Relaxed crystal structures

YBiAl2O6 (R3), relaxed in r2SCAN:
{"group": "R3", "cell": {"a": 5.311, "c": 12.94}, "sites": [["Bi", "3a", 0, 0, 0], ["Y", "3a", 0, 0, 0.4967], ["Al", "3a", 0, 0, 0.2362], ["Al", "3a", 0, 0, 0.7348], ["O", "9b", 0.5592, 0.0051, 0.9799], ["O", "9b", 0.9918, 0.4244, 0.4785]]}

YAlTiO5 (C2/c), relaxed in r2SCAN:
{"group": "C2/c", "cell": {"a": 6.555, "b": 8.797, "c": 7.077, "beta": 113.88}, "sites": [["Y", "4e", 0, 0.3298, 0.25], ["Al", "4e", 0, 0.6799, 0.25], ["Ti", "4a", 0, 0, 0], ["O", "4e", 0, 0.076, 0.25], ["O", "8f", 0.1096, 0.2099, 0.6072], ["O", "8f", 0.1861, 0.4495, 0.9211]]}

SrYAlTiO6 (R3), relaxed in r2SCAN:
{"group": "R3", "cell": {"a": 5.389, "c": 13.168}, "sites": [["Sr", "3a", 0, 0, 0], ["Y", "3a", 0, 0, 0.5123], ["Ti", "3a", 0, 0, 0.2496], ["Al", "3a", 0, 0, 0.7491], ["O", "9b", 0.5482, 0.01, 0.9937], ["O", "9b", 0.0051, 0.4249, 0.4945]]}

YBi2AlO6 (R3), relaxed in r2SCAN:
{"group": "R3", "cell": {"a": 5.717, "c": 14.318}, "sites": [["Bi", "3a", 0, 0, 0], ["Bi", "3a", 0, 0, 0.5], ["Al", "3a", 0, 0, 0.2107], ["Y", "3a", 0, 0, 0.7186], ["O", "9b", 0.5666, 0.9973, 0.9415], ["O", "9b", 0.9518, 0.3961, 0.4523]]}

YBiAl2O6 (Pmn21), relaxed in r2SCAN:
{"group": "Pmn2_1", "cell": {"a": 7.467, "b": 5.356, "c": 5.258}, "sites": [["Y", "2a", 0, 0.1994, 0], ["Bi", "2a", 0, 0.7133, 0.4824], ["Al", "4b", 0.2493, 0.2526, 0.4883], ["O", "2a", 0, 0.2639, 0.5708], ["O", "2a", 0, 0.771, 0.9212], ["O", "4b", 0.2079, 0.4571, 0.1942], ["O", "4b", 0.2134, 0.9678, 0.2704]]}

YBiGaAlO6 (P21), relaxed in r2SCAN:
{"group": "P2_1", "cell": {"a": 5.294, "b": 5.444, "c": 7.584, "beta": 90.01}, "sites": [["Y", "2a", 0.7377, 0.058, 0.0003], ["Bi", "2a", 0.759, 0.9629, 0.5002], ["Al", "2a", 0.2494, 0.0024, 0.2443], ["Ga", "2a", 0.2506, 0.0033, 0.7548], ["O", "2a", 0.8429, 0.4724, 0.9958], ["O", "2a", 0.6719, 0.5154, 0.5054], ["O", "2a", 0.4504, 0.2877, 0.1966], ["O", "2a", 0.4615, 0.297, 0.8027], ["O", "2a", 0.0553, 0.7058, 0.2853], ["O", "2a", 0.0463, 0.6966, 0.7156]]}

SrYAlTiO6 (Pc), relaxed in MS2:
{"group": "Pc", "cell": {"a": 7.631, "b": 5.352, "c": 5.362, "beta": 90.26}, "sites": [["Y", "2a", 0.98, 0.7557, 0.045], ["Sr", "2a", 0.5165, 0.7538, 1.0014], ["Ti", "2a", 0.2489, 0.2474, 0.0155], ["Al", "2a", 0.7525, 0.247, 0.0145], ["O", "2a", -0.0027, 0.8144, 0.4928], ["O", "2a", 0.4997, 0.7136, 0.5142], ["O", "2a", 0.2043, 0.4474, 0.3111], ["O", "2a", 0.2585, 0.0576, 0.7015], ["O", "2a", 0.7901, 0.488, 0.2747], ["O", "2a", 0.7411, 0.0109, 0.7502]]}

BaYAlTiO6 (Pc), relaxed in MS2:
{"group": "Pc", "cell": {"a": 7.712, "b": 5.439, "c": 5.434, "beta": 90.33}, "sites": [["Y", "2a", 0.98, 0.7648, 0.045], ["Ba", "2a", 0.5137, 0.7525, 0.0224], ["Ti", "2a", 0.2437, 0.2488, 0.0294], ["Al", "2a", 0.7586, 0.2504, 0.0264], ["O", "2a", 0.9994, 0.7963, 0.5092], ["O", "2a", 0.5014, 0.7338, 0.5238], ["O", "2a", 0.2112, 0.4516, 0.3203], ["O", "2a", 0.2439, 0.0491, 0.7223], ["O", "2a", 0.791, 0.5062, 0.2678], ["O", "2a", 0.7635, -0.0096, 0.7811]]}

BaYAlTiO6 (Pc), relaxed in r2SCAN:
{"group": "Pc", "cell": {"a": 7.726, "b": 5.448, "c": 5.452, "beta": 90.31}, "sites": [["Y", "2a", 0.98, 0.7646, 0.045], ["Ba", "2a", 0.5133, 0.7521, 0.0161], ["Ti", "2a", 0.243, 0.2477, 0.0267], ["Al", "2a", 0.759, 0.2499, 0.0207], ["O", "2a", 0.9996, 0.7981, 0.4987], ["O", "2a", 0.5008, 0.7342, 0.5171], ["O", "2a", 0.2093, 0.4525, 0.3099], ["O", "2a", 0.2434, 0.0481, 0.7143], ["O", "2a", 0.7911, 0.5037, 0.2636], ["O", "2a", 0.7631, 0.9929, 0.7714]]}

BaYAlTiO6 (Cm), relaxed in r2SCAN:
{"group": "Cm", "cell": {"a": 7.765, "b": 7.663, "c": 7.718, "beta": 90.29}, "sites": [["Ba", "2a", 0, 0, 0], ["Ba", "2a", 0.4933, 0, 0.9968], ["Y", "2a", 0.0128, 0, 0.5335], ["Y", "2a", 0.477, 0, 0.5306], ["Al", "4b", 0.2447, 0.252, 0.7504], ["Ti", "4b", 0.2482, 0.2518, 0.2666], ["O", "2a", 0.2361, 0, 0.7595], ["O", "2a", 0.281, 0, 0.2519], ["O", "2a", 0.6896, 0, 0.3061], ["O", "2a", 0.753, 0, 0.7101], ["O", "4b", 0.2431, 0.2063, 0.5103], ["O", "4b", 0.2437, 0.2656, 0.0083], ["O", "4b", 0.4869, 0.2962, 0.2861], ["O", "4b", 0.4945, 0.2416, 0.7292]]}

BaYAlTiO6 (Cm), relaxed in HSEsol:
{"group": "Cm", "cell": {"a": 7.672, "b": 7.589, "c": 7.64, "beta": 90.26}, "sites": [["Ba", "2a", 0, 0, 0], ["Ba", "2a", 0.4934, 0, 0.9964], ["Y", "2a", 0.0128, 0, 0.5337], ["Y", "2a", 0.4767, 0, 0.5307], ["Al", "4b", 0.245, 0.252, 0.7514], ["Ti", "4b", 0.247, 0.2515, 0.2667], ["O", "2a", 0.2369, 0, 0.7603], ["O", "2a", 0.2823, 0, 0.2523], ["O", "2a", 0.6912, 0, 0.3068], ["O", "2a", 0.7531, 0, 0.7106], ["O", "4b", 0.244, 0.2059, 0.5104], ["O", "4b", 0.244, 0.2655, 0.0102], ["O", "4b", 0.4886, 0.2958, 0.2862], ["O", "4b", 0.4949, 0.242, 0.7303]]}

BaSrY2Al2Ti2O12 (Cm), relaxed in r2SCAN:
{"group": "Cm", "cell": {"a": 7.684, "b": 7.618, "c": 7.671, "beta": 90.3}, "sites": [["Ba", "2a", 0, 0, 0], ["Sr", "2a", 0.4946, 0, 0.9912], ["Y", "2a", 0.0109, 0, 0.5338], ["Y", "2a", 0.4787, 0, 0.5306], ["Al", "4b", 0.2453, 0.2511, 0.7531], ["Ti", "4b", 0.2473, 0.2512, 0.2636], ["O", "2a", 0.242, 0, 0.7672], ["O", "2a", 0.2939, 0, 0.2416], ["O", "2a", 0.6861, 0, 0.302], ["O", "2a", 0.7535, 0, 0.7095], ["O", "4b", 0.2396, 0.2708, 0.0083], ["O", "4b", 0.2438, 0.2033, 0.5105], ["O", "4b", 0.4886, 0.3015, 0.2873], ["O", "4b", 0.4955, 0.2397, 0.7349]]}

KY2BiAl2Ti2O12 (P1), relaxed in MS2:
{"group": "P1", "cell": {"a": 7.608, "b": 5.363, "c": 5.377, "alpha": 90.28, "beta": 89.86, "gamma": 90.29}, "sites": [["Y", "1a", 0.98, 0.76, 0.045], ["Y", "1a", 0.9805, 0.2569, 0.5387], ["K", "1a", 0.5069, 0.7618, 0.0059], ["Bi", "1a", 0.5243, 0.249, 0.5379], ["Ti", "1a", 0.2449, 0.2525, 0.0148], ["Ti", "1a", 0.2446, 0.757, 0.5134], ["Al", "1a", 0.7468, 0.2607, 0.0153], ["Al", "1a", 0.7465, 0.7606, 0.508], ["O", "1a", 0.9907, 0.831, 0.4965], ["O", "1a", 0.9902, 0.1843, 0.9714], ["O", "1a", 0.4938, 0.7133, 0.509], ["O", "1a", 0.4949, 0.2932, -0.0168], ["O", "1a", 0.1894, 0.4731, 0.2871], ["O", "1a", 0.1883, 0.558, 0.7917], ["O", "1a", 0.2624, 0.0775, 0.6827], ["O", "1a", 0.2439, 0.9652, 0.1998], ["O", "1a", 0.7901, 0.5013, 0.2678], ["O", "1a", 0.7853, 0.5201, 0.7638], ["O", "1a", 0.7253, 0.0334, 0.7345], ["O", "1a", 0.7363, 1.014, 0.2564]]}

Y2AgBiAl2Ti2O12 (P1), relaxed in MS2:
{"group": "P1", "cell": {"a": 7.597, "b": 5.291, "c": 5.396, "alpha": 90.21, "beta": 89.67, "gamma": 90.06}, "sites": [["Y", "1a", 0.98, 0.757, 0.047], ["Y", "1a", 0.9879, 0.2706, 0.5428], ["Ag", "1a", 0.501, 0.7655, -0.0244], ["Bi", "1a", 0.526, 0.2477, 0.4518], ["Ti", "1a", 0.2513, 0.2571, -0.0036], ["Ti", "1a", 0.2484, 0.7619, 0.5049], ["Al", "1a", 0.7439, 0.2639, -0.0119], ["Al", "1a", 0.7446, 0.7631, 0.5058], ["O", "1a", 0.9872, 0.8434, 0.4669], ["O", "1a", 0.9873, 0.1773, 0.971], ["O", "1a", 0.4952, 0.7056, 0.5155], ["O", "1a", 0.4955, 0.3247, 0.9967], ["O", "1a", 0.1868, 0.4755, 0.2764], ["O", "1a", 0.1779, 0.5569, 0.7762], ["O", "1a", 0.2599, 0.0797, 0.674], ["O", "1a", 0.2636, 0.9651, 0.1876], ["O", "1a", 0.7822, 0.4761, 0.2831], ["O", "1a", 0.7972, 0.545, 0.775], ["O", "1a", 0.7222, 0.064, 0.6955], ["O", "1a", 0.7101, -0.0133, 0.2135]]}

RbY2BiAl2Ti2O12 (Cm), relaxed in r2SCAN:
{"group": "Cm", "cell": {"a": 7.726, "b": 7.614, "c": 7.666, "beta": 90.39}, "sites": [["Rb", "2a", 0, 0, 0], ["Y", "2a", 0.0212, 0, 0.468], ["Y", "2a", 0.491, 0, 0.4772], ["Bi", "2a", 0.4502, 0, 0.0172], ["Al", "4b", 0.2568, 0.2575, 0.2504], ["Ti", "4b", 0.2471, 0.2514, 0.7362], ["O", "2a", 0.2681, 0, 0.2338], ["O", "2a", 0.3251, 0, 0.755], ["O", "2a", 0.7203, 0, 0.6963], ["O", "2a", 0.7671, 0, 0.2976], ["O", "4b", 0.0118, 0.2594, 0.2716], ["O", "4b", 0.0136, 0.2052, 0.7078], ["O", "4b", 0.2622, 0.199, 0.4914], ["O", "4b", 0.2693, 0.2443, 0.995]]}

BaYAlTiO6 (Cm), relaxed in r2SCAN:
{"group": "Cm", "cell": {"a": 7.709, "b": 7.683, "c": 15.711, "beta": 90.15}, "sites": [["Ba", "2a", 0, 0, 0], ["Ba", "2a", 0.4952, 0, 0.9985], ["O", "4b", 0.244, 0.2612, 0.017], ["Ti", "4b", 0.2485, 0.2502, 0.1363], ["O", "2a", 0.2925, 0, 0.1329], ["O", "2a", 0.697, 0, 0.1593], ["O", "4b", 0.4918, 0.2973, 0.1492], ["O", "4b", 0.2423, 0.1984, 0.2622], ["Y", "2a", 0.015, 0, 0.2631], ["Y", "2a", 0.4821, 0, 0.2637], ["Al", "4b", 0.244, 0.251, 0.376], ["O", "2a", 0.1868, 0, 0.3957], ["O", "2a", 0.7929, 0, 0.353], ["O", "4b", 0.4933, 0.1949, 0.3753], ["O", "4b", 0.2477, 0.3009, 0.4882], ["Y", "2a", 0.9786, 0, 0.4968], ["Y", "2a", 0.5079, 0, 0.4947], ["Al", "4b", 0.2453, 0.2521, 0.6021], ["O", "2a", 0.2549, 0, 0.5907], ["O", "2a", 0.7364, 0, 0.6158], ["O", "4b", 0.4962, 0.259, 0.5997], ["O", "4b", 0.2455, 0.2416, 0.7394], ["Ba", "2a", 0.9934, 0, 0.7296], ["Ba", "2a", 0.4959, 0, 0.7296], ["Ti", "4b", 0.2457, 0.2494, 0.8567], ["O", "2a", 0.2442, 0, 0.8738], ["O", "2a", 0.7484, 0, 0.8671], ["O", "4b", 0.4959, 0.2483, 0.8702]]}

BaYAlTiO6 (Pc), relaxed in r2SCAN:
{"group": "Pc", "cell": {"a": 15.978, "b": 5.392, "c": 5.453, "beta": 90.17}, "sites": [["Ba", "2a", 0, 0.7541, 0.997], ["O", "2a", 0.0249, 0.728, 0.4987], ["Ti", "2a", 0.1406, 0.2405, 0.0091], ["O", "2a", 0.1681, 0.4573, 0.2807], ["O", "2a", 0.1384, 0.0541, 0.6893], ["Y", "2a", 0.2651, 0.7421, 0.0522], ["O", "2a", 0.2666, 0.8376, 0.4664], ["Al", "2a", 0.3779, 0.2463, -0.0038], ["O", "2a", 0.357, 0.4529, 0.2907], ["O", "2a", 0.3994, 0.0483, 0.6951], ["Y", "2a", 0.494, 0.7523, 0.9486], ["O", "2a", 0.4885, 0.6725, 0.5161], ["Al", "2a", 0.6003, 0.2618, -0.014], ["O", "2a", 0.5918, 0.0099, 0.7303], ["O", "2a", 0.6139, 0.4907, 0.2513], ["Ba", "2a", 0.729, 0.7485, -0.0054], ["O", "2a", 0.7421, 0.7618, 0.4933], ["Ti", "2a", 0.8559, 0.2492, -0.0049], ["O", "2a", 0.8698, 0.5021, 0.2426], ["O", "2a", 0.8751, -0.0015, 0.7462]]}
